Relaxed crystal structures

Er2O2Se (P-3m1), relaxed in PBE:
{"group": "P-3m1", "cell": {"a": 3.803, "c": 6.773}, "sites": [["Er", "2d", "1/3", "2/3", 0.2918], ["O", "2d", "1/3", "2/3", 0.6257], ["Se", "1a", 0, 0, 0]]}

La4O4SeS (P2/m), relaxed in PBE:
{"group": "P2/m", "cell": {"a": 7.077, "b": 4.083, "c": 7.078, "beta": 89.95}, "sites": [["Se", "1a", 0, 0, 0], ["S", "1e", 0.5, 0.5, 0], ["La", "2m", 0.3362, 0, 0.2815], ["La", "2n", 0.8309, 0.5, 0.2875], ["O", "2m", 0.3344, 0, 0.6251], ["O", "2n", 0.8322, 0.5, 0.6269]]}

Nd2O2Se (P-3m1), relaxed in PBE:
{"group": "P-3m1", "cell": {"a": 4.019, "c": 7.074}, "sites": [["Nd", "2d", "1/3", "2/3", 0.2886], ["O", "2d", "1/3", "2/3", 0.6258], ["Se", "1a", 0, 0, 0]]}

Sm2MgO2Se2 (P42/nmc), relaxed in PBE:
{"group": "P4_2/nmc", "origin": 1, "cell": {"a": 3.955, "c": 18.574}, "sites": [["Mg", "2a", 0, 0, 0], ["Se", "4d", 0, 0.5, 0.0913], ["Sm", "4d", 0, 0.5, 0.3133], ["O", "4c", 0, 0, 0.2493]]}

La2SiO4Se (P2/c), relaxed in PBE:
{"group": "P2/c", "cell": {"a": 6.467, "b": 6.46, "c": 7.23, "beta": 118.33}, "sites": [["La", "2e", 0, 0.6224, 0.25], ["La", "2f", 0.5, 0.1234, 0.25], ["Si", "2e", 0, 0.129, 0.25], ["Se", "2f", 0.5, 0.6156, 0.25], ["O", "4g", 0.0796, 0.2826, 0.1141], ["O", "4g", 0.2268, 0.9748, 0.3789]]}

La4O5Se (C2/m), relaxed in PBE:
{"group": "C2/m", "cell": {"a": 15.089, "b": 4.055, "c": 6.992, "beta": 116.97}, "sites": [["Se", "2a", 0, 0, 0], ["O", "2d", 0, 0.5, 0.5], ["La", "4i", 0.1366, 0, 0.7968], ["La", "4i", 0.635, 0, 0.318], ["O", "4i", 0.3162, 0, 0.9817], ["O", "4i", 0.8157, 0, 0.4832]]}

La4O4SeS (C2/m), relaxed in PBE:
{"group": "C2/m", "cell": {"a": 15.826, "b": 4.084, "c": 7.075, "beta": 116.55}, "sites": [["Se", "2a", 0, 0, 0], ["S", "2d", 0, 0.5, 0.5], ["La", "4i", 0.142, 0, 0.8067], ["La", "4i", 0.6425, 0, 0.3113], ["O", "4i", 0.3129, 0, 0.9794], ["O", "4i", 0.813, 0, 0.4799]]}

La4O4SeS (C2/c), relaxed in PBE:
{"group": "C2/c", "cell": {"a": 14.156, "b": 8.169, "c": 7.072, "beta": 90.03}, "sites": [["Se", "4e", 0, 0.125, 0.25], ["S", "4e", 0, 0.6248, 0.25], ["La", "8f", 0.1432, 0.1268, 0.5864], ["La", "8f", 0.1414, 0.6232, 0.5801], ["O", "8f", 0.3134, 0.1253, 0.5853], ["O", "8f", 0.3125, 0.6247, 0.5814]]}
